Relaxed structures: Pbam Y4C5(010) on Fm-3m BaO(100)

6 cells of Y4C5(010) on 10 of BaO(100), with [101] along [011]; the film is strained by +4.6% and +0.8% in the plane and −0.9% along its normal. The learned potential PET-MAD placed the film on the substrate, for up to three pairs of terminations. DFT then relaxed up to 6 Å on each side of the interface, with the rest of the substrate held and the rest of the film rigid, and the same atoms of each slab alone.

The strained slab of Pbam Y4C5(010) alone (60 C and 48 Y atoms), relaxed in r2SCAN+rVV10:
108
Lattice="-7.8013 0 0 -3.9007 -19.5034 0 0 0 24" pbc="T T F"
C -6.974 -14.927 6.843
C -3.006 -8.597 6.783
C -1.218 -5.363 6.834
Y -6.502 -17.293 7.118
C -6.974 -1.82 7.052
Y -2.498 -10.866 7.164
C -8.661 -17.979 7.37
Y -4.772 -14.101 7.421
Y -4.791 -1.05 7.359
C -4.637 -11.538 7.466
Y -6.809 -4.433 7.537
Y -8.535 -7.679 7.642
C -10.216 -13.353 7.892
C -2.502 -0.189 7.868
C -4.266 -16.577 7.997
C -5.71 -11.982 8.048
C -3.214 -8.412 8.044
C -4.43 -3.578 8.004
C -9.644 -18.45 8.067
C -7.287 -15.042 8.095
C -1.524 -5.199 8.071
C -7.646 -2.167 8.101
C -8.058 -10.111 8.166
C -6.16 -6.959 8.327
Y -5.534 -9.447 8.407
Y -9.605 -15.94 8.469
Y -3.964 -19.195 8.593
Y -3.841 -6.071 8.561
Y -7.809 -12.679 8.651
Y -2.054 -2.79 8.681
C -4.842 -16.314 9.14
C -2.74 -13.205 9.144
C -2.79 -0.142 9.143
C -8.798 -9.867 9.216
C -4.913 -3.295 9.185
C -6.935 -6.405 9.255
Y -8.752 -18.654 10.435
Y -4.792 -12.133 10.434
Y -6.77 -15.401 10.471
Y -2.864 -8.837 10.467
Y -8.791 -5.56 10.511
Y -6.87 -2.382 10.487
C -9.176 -16.21 10.835
C -5.231 -9.7 10.814
C -11.144 -19.429 10.9
C -7.234 -12.924 10.93
C -3.394 -6.372 10.893
C -1.479 -3.123 10.938
Y -5.708 -7.258 11.342
Y -3.72 -16.992 11.395
Y -9.591 -13.775 11.421
Y -7.586 -10.482 11.379
Y -3.817 -3.962 11.446
Y -1.834 -0.698 11.448
C -7.894 -19.081 12.773
C -5.944 -15.831 12.773
C -3.994 -12.58 12.773
C -2.043 -9.33 12.773
C -7.894 -6.079 12.773
C -5.944 -2.828 12.773
Y -8.636 -16.489 13.267
Y -6.685 -13.238 13.267
Y -4.735 -9.988 13.267
Y -2.784 -6.737 13.267
Y -0.834 -3.487 13.267
Y -6.685 -0.236 13.267
C -11.028 -17.317 13.709
C -9.077 -14.066 13.709
C -7.127 -10.816 13.709
C -5.177 -7.565 13.709
C -3.226 -4.314 13.709
C -1.276 -1.064 13.709
C -8.145 -18.91 14.069
C -6.195 -15.66 14.069
C -4.244 -12.409 14.069
C -2.294 -9.158 14.069
C -8.145 -5.908 14.069
C -6.195 -2.657 14.069
Y -5.703 -18.126 14.404
Y -3.753 -14.875 14.404
Y -9.604 -11.625 14.404
Y -7.654 -8.374 14.404
Y -5.703 -5.123 14.404
Y -3.753 -1.873 14.404
C -10.954 -17.438 15.04
C -9.003 -14.187 15.04
C -7.053 -10.937 15.04
C -5.103 -7.686 15.04
C -3.152 -4.436 15.04
C -1.202 -1.185 15.04
Y -8.636 -18.572 16.339
Y -6.686 -15.322 16.339
Y -4.735 -12.071 16.339
Y -2.785 -8.821 16.339
Y -8.636 -5.57 16.339
Y -6.686 -2.32 16.339
C -6.267 -17.818 16.712
C -4.316 -14.567 16.712
C -2.366 -11.317 16.712
C -8.217 -8.066 16.712
C -6.267 -4.816 16.712
C -4.316 -1.565 16.712
Y -4.04 -16.997 17.2
Y -9.891 -13.747 17.2
Y -7.941 -10.496 17.2
Y -5.99 -7.246 17.2
Y -4.04 -3.995 17.2
Y -2.09 -0.745 17.2

The interface (70 Ba, 60 C, 70 O and 48 Y atoms), relaxed in r2SCAN+rVV10:
248
Lattice="-7.8013 0 0 -3.9007 -19.5034 0 0 0 43.2" pbc="T T F"
Ba -7.802 -15.604 6.711
Ba -3.901 -15.604 6.711
Ba -7.802 -11.703 6.711
Ba -3.901 -11.703 6.711
Ba -7.802 -7.803 6.711
Ba -3.901 -7.803 6.711
Ba -7.802 -3.902 6.711
Ba -3.901 -3.902 6.711
Ba -3.901 -0.001 6.711
Ba -0.001 -0.001 6.711
O -9.757 -17.561 6.849
O -5.856 -17.561 6.849
O -9.757 -13.661 6.849
O -5.856 -13.661 6.849
O -5.856 -9.76 6.849
O -1.955 -9.76 6.849
O -5.856 -5.859 6.849
O -1.955 -5.859 6.849
O -5.856 -1.959 6.849
O -1.955 -1.959 6.849
O -7.809 -19.499 9.382
O -3.908 -19.499 9.382
Ba -9.749 -17.549 9.441
Ba -5.848 -17.549 9.441
O -7.809 -15.599 9.382
O -3.908 -15.599 9.382
Ba -9.749 -13.649 9.441
Ba -5.848 -13.649 9.441
O -7.809 -11.698 9.382
O -3.908 -11.698 9.382
Ba -9.749 -9.748 9.441
Ba -5.848 -9.748 9.441
O -7.809 -7.797 9.382
O -3.908 -7.797 9.382
Ba -5.848 -5.847 9.441
Ba -1.947 -5.847 9.441
O -7.809 -3.897 9.382
O -3.908 -3.897 9.382
Ba -5.848 -1.947 9.441
Ba -1.947 -1.947 9.441
O -9.752 -17.553 12.221
O -5.851 -17.553 12.221
Ba -7.801 -15.603 12.221
Ba -3.901 -15.603 12.221
O -9.752 -13.652 12.221
O -5.851 -13.652 12.221
Ba -7.801 -11.702 12.221
Ba -3.901 -11.702 12.221
O -5.851 -9.752 12.221
O -1.95 -9.752 12.221
Ba -7.801 -7.801 12.221
Ba -3.901 -7.801 12.221
O -5.851 -5.851 12.221
O -1.95 -5.851 12.221
Ba -7.801 -3.901 12.221
Ba -3.901 -3.901 12.221
O -5.851 -1.95 12.221
O -1.95 -1.95 12.221
Ba -3.901 0 12.221
Ba 0 0 12.221
Ba -9.752 -17.553 14.979
Ba -5.851 -17.553 14.979
O -7.801 -15.603 14.979
O -3.901 -15.603 14.979
Ba -9.752 -13.652 14.979
Ba -5.851 -13.652 14.979
O -7.801 -11.702 14.979
O -3.901 -11.702 14.979
Ba -5.851 -9.752 14.979
Ba -1.95 -9.752 14.979
O -7.801 -7.801 14.979
O -3.901 -7.801 14.979
Ba -5.851 -5.851 14.979
Ba -1.95 -5.851 14.979
O -7.801 -3.901 14.979
O -3.901 -3.901 14.979
Ba -5.851 -1.95 14.979
Ba -1.95 -1.95 14.979
O -3.901 0 14.979
O 0 0 14.979
O -9.752 -17.553 17.737
O -5.851 -17.553 17.737
Ba -7.801 -15.603 17.737
Ba -3.901 -15.603 17.737
O -9.752 -13.652 17.737
O -5.851 -13.652 17.737
Ba -7.801 -11.702 17.737
Ba -3.901 -11.702 17.737
O -5.851 -9.752 17.737
O -1.95 -9.752 17.737
Ba -7.801 -7.801 17.737
Ba -3.901 -7.801 17.737
O -5.851 -5.851 17.737
O -1.95 -5.851 17.737
Ba -7.801 -3.901 17.737
Ba -3.901 -3.901 17.737
O -5.851 -1.95 17.737
O -1.95 -1.95 17.737
Ba -3.901 0 17.737
Ba 0 0 17.737
O -7.741 -7.73 20.295
Ba -9.777 -17.534 20.447
Ba -1.919 -5.901 20.447
O -3.864 -3.931 20.378
Ba -2.048 -1.968 20.447
O -11.595 -19.484 20.456
Ba -5.9 -17.54 20.453
O -7.861 -15.6 20.478
O -3.934 -15.6 20.492
Ba -5.907 -13.67 20.512
Ba -9.827 -13.624 20.46
O -4.018 -11.749 20.536
O -7.664 -11.64 20.51
Ba -9.645 -9.756 20.502
Ba -5.842 -9.756 20.48
Ba -5.81 -5.874 20.527
Ba -5.806 -1.991 20.497
O -4.061 -0.015 20.491
O -3.848 -7.84 20.615
O -7.862 -3.898 20.572
O -9.257 -9.198 22.931
O -1.708 -1.773 22.934
O -5.854 -17.691 22.953
O -9.476 -13.337 22.954
Ba -11.66 -19.433 23.06
Ba -8.043 -15.483 23.14
O -5.898 -5.722 23.077
Ba -7.919 -3.724 23.13
Ba -3.7 -8.156 23.22
Ba -3.959 -12.362 23.386
Ba -7.931 -11.412 23.404
Ba -3.685 -0.152 23.446
O -6.081 -13.867 23.732
O -6.047 -1.84 23.704
Ba -4.343 -16.03 23.847
Ba -7.457 -7.57 23.879
O -9.511 -17.517 23.982
O -5.247 -10.106 23.959
Ba -4.301 -4.136 23.997
O -1.809 -5.682 24.515
Y -6.286 -1.374 25.947
Y -8.701 -17.453 26.043
Y -6.402 -13.918 25.992
Y -4.631 -10.473 26.112
Y -2.409 -7.368 26.219
Y -8.409 -4.642 26.21
C -6.067 -16.35 26.492
C -4.205 -13.089 26.528
C -4.143 -0.263 26.513
C -2.288 -9.843 26.573
C -5.896 -3.661 26.623
C -7.902 -6.854 26.831
Y -5.764 -18.78 27.044
Y -9.754 -12.278 27.067
Y -3.833 -15.507 27.218
Y -7.731 -9.197 27.323
Y -5.64 -6.008 27.308
Y -3.669 -2.643 27.31
C -7.333 -0.644 28.247
C -9.398 -16.826 28.332
C -7.41 -13.507 28.319
C -1.452 -3.904 28.312
C -5.475 -10.219 28.383
C -3.379 -7.001 28.357
Y -6.88 -16.035 28.833
Y -8.765 -19.323 28.926
Y -4.902 -12.737 28.916
Y -2.962 -9.527 28.974
Y -6.796 -3.1 28.956
Y -8.729 -6.346 29.135
C -6.334 -18.484 29.301
C -2.465 -11.992 29.337
C -4.435 -15.219 29.439
C -4.369 -2.251 29.485
C -7.408 -13.6 29.64
C -8.319 -8.806 29.553
C -6.275 -5.522 29.553
C -1.538 -3.834 29.648
C -7.385 -0.601 29.57
C -9.361 -16.863 29.665
C -5.46 -10.352 29.714
C -3.493 -7.08 29.685
Y -3.928 -17.684 30.141
Y -9.768 -14.423 30.146
Y -7.837 -11.219 30.17
Y -5.833 -7.97 30.19
Y -3.861 -4.683 30.178
Y -1.929 -1.407 30.163
C -6.683 -18.295 30.57
C -4.902 -14.961 30.649
C -2.83 -11.804 30.598
C -8.905 -8.501 30.704
C -6.878 -5.192 30.689
C -4.912 -1.949 30.663
Y -8.858 -17.165 32.014
Y -6.908 -13.915 32.014
Y -4.958 -10.664 32.014
Y -3.007 -7.413 32.014
Y -1.057 -4.163 32.014
Y -6.908 -0.912 32.014
C -11.185 -17.994 32.526
C -9.235 -14.743 32.526
C -7.285 -11.493 32.526
C -5.334 -8.242 32.526
C -3.384 -4.992 32.526
C -1.434 -1.741 32.526
Y -5.805 -18.757 32.908
Y -3.854 -15.507 32.908
Y -9.705 -12.256 32.908
Y -7.755 -9.006 32.908
Y -5.805 -5.755 32.908
Y -3.854 -2.505 32.908
C -7.639 -17.791 34.152
C -5.689 -14.541 34.152
C -3.738 -11.29 34.152
C -1.788 -8.04 34.152
C -7.639 -4.789 34.152
C -5.689 -1.538 34.152
Y -10.854 -18.197 34.904
Y -8.904 -14.947 34.904
Y -6.954 -11.696 34.904
Y -5.004 -8.446 34.904
Y -3.053 -5.195 34.904
Y -1.103 -1.944 34.904
C -8.447 -17.403 35.131
C -6.497 -14.152 35.131
C -4.547 -10.902 35.131
C -2.596 -7.651 35.131
C -8.447 -4.401 35.131
C -6.497 -1.15 35.131
C -5.464 -19.008 35.333
C -3.514 -15.758 35.333
C -9.365 -12.507 35.333
C -7.415 -9.257 35.333
C -5.464 -6.006 35.333
C -3.514 -2.755 35.333
Y -5.999 -16.576 35.777
Y -4.048 -13.325 35.777
Y -2.098 -10.075 35.777
Y -7.949 -6.824 35.777
Y -5.999 -3.573 35.777
Y -4.048 -0.323 35.777
C -5.773 -18.973 36.583
C -3.823 -15.722 36.583
C -9.674 -12.472 36.583
C -7.724 -9.221 36.583
C -5.773 -5.971 36.583
C -3.823 -2.72 36.583

The strained slab of Pbam Y4C5(010) alone (60 C and 48 Y atoms), relaxed in r2SCAN+rVV10:
108
Lattice="-7.8013 0 0 -3.9007 -19.5034 0 0 0 24" pbc="T T F"
Y -8.469 -17.277 6.788
Y -6.519 -14.027 6.788
Y -4.568 -10.776 6.788
Y -2.618 -7.525 6.788
Y -8.469 -4.275 6.788
Y -6.519 -1.024 6.788
C -6.244 -16.403 7.235
C -4.293 -13.152 7.235
C -2.343 -9.902 7.235
C -8.194 -6.651 7.235
C -6.244 -3.401 7.235
C -4.293 -0.15 7.235
Y -5.819 -18.84 7.622
Y -3.869 -15.59 7.622
Y -9.72 -12.339 7.622
Y -7.77 -9.089 7.622
Y -5.819 -5.838 7.622
Y -3.869 -2.588 7.622
C -9.3 -16.821 8.983
C -7.35 -13.57 8.983
C -5.4 -10.319 8.983
C -3.449 -7.069 8.983
C -1.499 -3.818 8.983
C -7.35 -0.568 8.983
Y -8.717 -19.345 9.584
Y -6.767 -16.095 9.584
Y -4.817 -12.844 9.584
Y -2.866 -9.594 9.584
Y -8.717 -6.343 9.584
Y -6.767 -3.093 9.584
C -6.268 -18.562 9.908
C -4.317 -15.311 9.908
C -10.168 -12.06 9.908
C -8.218 -8.81 9.908
C -6.268 -5.559 9.908
C -4.317 -2.309 9.908
C -9.254 -16.901 10.313
C -7.304 -13.651 10.313
C -5.353 -10.4 10.313
C -3.403 -7.15 10.313
C -1.453 -3.899 10.313
C -7.304 -0.649 10.313
Y -3.826 -17.732 10.719
Y -9.677 -14.482 10.719
Y -7.726 -11.231 10.719
Y -5.776 -7.981 10.719
Y -3.826 -4.73 10.719
Y -1.875 -1.48 10.719
C -6.586 -18.37 11.178
C -4.636 -15.119 11.178
C -2.686 -11.868 11.178
C -8.537 -8.618 11.178
C -6.586 -5.367 11.178
C -4.636 -2.117 11.178
Y -8.752 -17.223 12.611
Y -6.801 -13.972 12.611
Y -4.851 -10.722 12.611
Y -2.901 -7.471 12.611
Y -0.95 -4.221 12.611
Y -6.801 -0.97 12.611
C -11.079 -18.052 13.122
C -9.128 -14.801 13.122
C -7.178 -11.55 13.122
C -5.228 -8.3 13.122
C -3.277 -5.049 13.122
C -1.327 -1.799 13.122
Y -5.698 -18.815 13.505
Y -3.748 -15.565 13.505
Y -9.599 -12.314 13.505
Y -7.648 -9.063 13.505
Y -5.698 -5.813 13.505
Y -3.748 -2.562 13.505
C -7.532 -17.849 14.749
C -5.582 -14.598 14.749
C -3.631 -11.348 14.749
C -1.681 -8.097 14.749
C -7.532 -4.847 14.749
C -5.582 -1.596 14.749
Y -10.748 -18.255 15.501
Y -8.797 -15.004 15.501
Y -6.847 -11.754 15.501
Y -4.897 -8.503 15.501
Y -2.946 -5.253 15.501
Y -0.996 -2.002 15.501
C -8.341 -17.46 15.728
C -6.39 -14.21 15.728
C -4.44 -10.959 15.728
C -2.49 -7.709 15.728
C -8.341 -4.458 15.728
C -6.39 -1.208 15.728
C -5.358 -19.066 15.93
C -3.407 -15.815 15.93
C -9.258 -12.565 15.93
C -7.308 -9.314 15.93
C -5.358 -6.064 15.93
C -3.407 -2.813 15.93
Y -5.892 -16.633 16.374
Y -3.942 -13.383 16.374
Y -9.793 -10.132 16.374
Y -7.842 -6.882 16.374
Y -5.892 -3.631 16.374
Y -3.942 -0.381 16.374
C -5.667 -19.031 17.179
C -3.716 -15.78 17.179
C -9.567 -12.53 17.179
C -7.617 -9.279 17.179
C -5.667 -6.028 17.179
C -3.716 -2.778 17.179
